Relaxed structures: Cm AlGa3N4(010) [wurtzite (11-20)] on R-3m Sb2Te3(0001)

2 cells of AlGa3N4(010) on 7 of Sb2Te3(0001), with [102] along [41-50]; the film is strained by +3.5% and −4.5% in the plane and +0.2% along its normal. The learned potential PET-MAD placed the film on the substrate, for up to three pairs of terminations. DFT then relaxed up to 6 Å on each side of the interface, with the rest of the substrate held and the rest of the film rigid, and the same atoms of each slab alone.

The strained slab of Cm AlGa3N4(010) [wurtzite (11-20)] alone (24 Al, 72 Ga and 96 N atoms), relaxed in r2SCAN+rVV10:
192
Lattice="-2.141 11.1251 0 -8.5641 -7.4168 0 0 0 30.72" pbc="T T F"
N -8.715 -3.175 6.598
N -4.433 0.533 6.598
N -7.608 4.168 6.634
N -3.326 7.876 6.634
N -8.549 -6.288 6.715
N -4.266 -2.579 6.715
N -7.45 1.137 6.675
N -3.168 4.845 6.675
Ga -6.154 -0.136 6.848
Ga -9.354 3.594 6.845
Ga -1.872 3.573 6.848
Ga -5.072 7.303 6.845
Ga -7.672 -4.662 6.854
Ga -3.39 -0.954 6.854
Al -6.604 2.717 6.88
Al -2.322 6.426 6.88
N -6.368 -4.395 8.232
Al -5.342 -2.804 8.21
Ga -8.357 -2.151 8.179
N -6.573 -1.395 8.227
N -2.086 -0.687 8.232
Ga -8.567 0.896 8.197
Al -1.06 0.905 8.21
Ga -4.075 1.557 8.18
N -9.812 2.347 8.225
N -2.291 2.313 8.227
Ga -4.285 4.604 8.197
Ga -7.284 5.247 8.174
N -5.53 6.056 8.225
Ga -3.002 8.956 8.174
N -9.654 -0.728 8.254
N -5.372 2.981 8.254
N -8.598 -6.285 9.829
Ga -7.489 -4.657 9.834
N -8.741 -3.201 9.805
N -4.316 -2.577 9.829
Ga -3.207 -0.948 9.834
Ga -6.225 -0.318 9.834
N -4.459 0.508 9.805
N -7.46 1.16 9.824
Al -6.421 2.764 9.842
Ga -9.442 3.406 9.83
Ga -1.943 3.391 9.834
N -7.649 4.181 9.809
N -3.177 4.868 9.824
Al -2.139 6.472 9.842
Ga -5.16 7.114 9.83
N -3.367 7.89 9.809
N -6.382 -4.4 11.404
Al -5.346 -2.8 11.402
Ga -8.374 -2.163 11.393
N -6.583 -1.393 11.402
N -9.661 -0.721 11.407
N -2.099 -0.692 11.404
Ga -8.56 0.908 11.398
Al -1.064 0.908 11.402
Ga -4.092 1.546 11.393
N -2.301 2.315 11.402
N -9.821 2.353 11.4
N -5.379 2.987 11.407
Ga -4.278 4.616 11.398
Ga -7.298 5.238 11.392
N -5.538 6.061 11.4
Ga -3.016 8.946 11.392
N -8.594 -6.291 12.981
Ga -7.492 -4.662 12.98
N -8.748 -3.206 12.98
N -4.311 -2.582 12.981
Ga -3.21 -0.954 12.98
Ga -6.231 -0.32 12.98
N -4.466 0.502 12.98
N -7.46 1.164 12.981
Al -6.415 2.764 12.981
Ga -9.439 3.4 12.98
Ga -1.949 3.388 12.98
N -7.649 4.177 12.98
N -3.178 4.872 12.981
Al -2.133 6.473 12.981
Ga -5.157 7.109 12.98
N -3.367 7.885 12.98
N -6.389 -4.399 14.565
Al -5.345 -2.798 14.566
Ga -8.368 -2.162 14.564
N -6.579 -1.386 14.565
N -9.664 -0.728 14.565
N -2.107 -0.691 14.565
Ga -8.562 0.9 14.565
Al -1.063 0.91 14.566
Ga -4.086 1.546 14.564
N -2.297 2.323 14.565
N -9.819 2.356 14.565
N -5.382 2.98 14.565
Ga -4.28 4.609 14.565
Ga -7.301 5.242 14.565
N -5.537 6.065 14.565
Ga -3.019 8.951 14.565
N -8.594 -6.291 16.15
Ga -7.492 -4.662 16.149
N -8.748 -3.206 16.149
N -4.311 -2.582 16.15
Ga -3.21 -0.954 16.149
Ga -6.231 -0.32 16.149
N -4.466 0.502 16.149
N -7.46 1.164 16.15
Al -6.415 2.764 16.15
Ga -9.439 3.4 16.149
Ga -1.949 3.388 16.149
N -7.649 4.177 16.149
N -3.178 4.872 16.15
Al -2.133 6.473 16.15
Ga -5.157 7.109 16.149
N -3.367 7.885 16.149
N -6.389 -4.399 17.734
Al -5.345 -2.798 17.734
Ga -8.368 -2.162 17.733
N -6.579 -1.386 17.734
N -9.664 -0.728 17.734
N -2.107 -0.691 17.734
Ga -8.562 0.9 17.734
Al -1.063 0.91 17.734
Ga -4.086 1.546 17.733
N -2.297 2.323 17.734
N -9.819 2.356 17.733
N -5.382 2.98 17.734
Ga -4.28 4.609 17.734
Ga -7.301 5.242 17.734
N -5.537 6.065 17.733
Ga -3.019 8.951 17.734
N -8.594 -6.291 19.319
Ga -7.492 -4.662 19.318
N -8.748 -3.206 19.318
N -4.311 -2.582 19.319
Ga -3.21 -0.954 19.318
Ga -6.231 -0.32 19.318
N -4.466 0.502 19.318
N -7.46 1.164 19.319
Al -6.415 2.764 19.319
Ga -9.439 3.4 19.318
Ga -1.949 3.388 19.318
N -7.649 4.177 19.318
N -3.178 4.872 19.319
Al -2.133 6.473 19.319
Ga -5.157 7.109 19.318
N -3.367 7.885 19.318
N -6.393 -4.4 20.898
Al -5.352 -2.797 20.876
Ga -8.369 -2.155 20.88
N -6.578 -1.377 20.91
N -9.672 -0.724 20.896
N -2.111 -0.692 20.898
Ga -8.564 0.905 20.878
Al -1.07 0.911 20.876
Ga -4.087 1.553 20.88
N -2.296 2.331 20.91
N -9.812 2.368 20.917
N -5.39 2.985 20.896
Ga -4.282 4.613 20.878
Ga -7.296 5.251 20.878
N -5.53 6.077 20.917
Ga -3.014 8.959 20.878
N -8.587 -6.288 22.468
Ga -7.499 -4.663 22.52
N -8.744 -3.209 22.49
N -4.305 -2.58 22.468
Ga -3.217 -0.954 22.52
Ga -6.214 -0.309 22.538
N -4.462 0.5 22.49
N -7.448 1.169 22.485
Al -6.417 2.757 22.506
Ga -9.428 3.418 22.537
Ga -1.932 3.399 22.538
N -7.639 4.172 22.492
N -3.166 4.877 22.485
Al -2.135 6.465 22.506
Ga -5.146 7.127 22.537
N -3.357 7.881 22.492
Al -5.541 -2.837 23.827
Ga -8.759 0.89 23.845
Al -1.259 0.871 23.827
Ga -4.477 4.598 23.845
Ga -8.276 -1.959 23.856
Ga -3.994 1.75 23.856
Ga -7.222 5.444 23.852
Ga -2.94 9.152 23.852
N -6.382 -4.42 24.047
N -9.63 -0.737 24.009
N -2.099 -0.711 24.047
N -5.347 2.971 24.009
N -6.536 -1.386 24.087
N -2.254 2.322 24.087
N -9.782 2.387 24.119
N -5.5 6.095 24.119
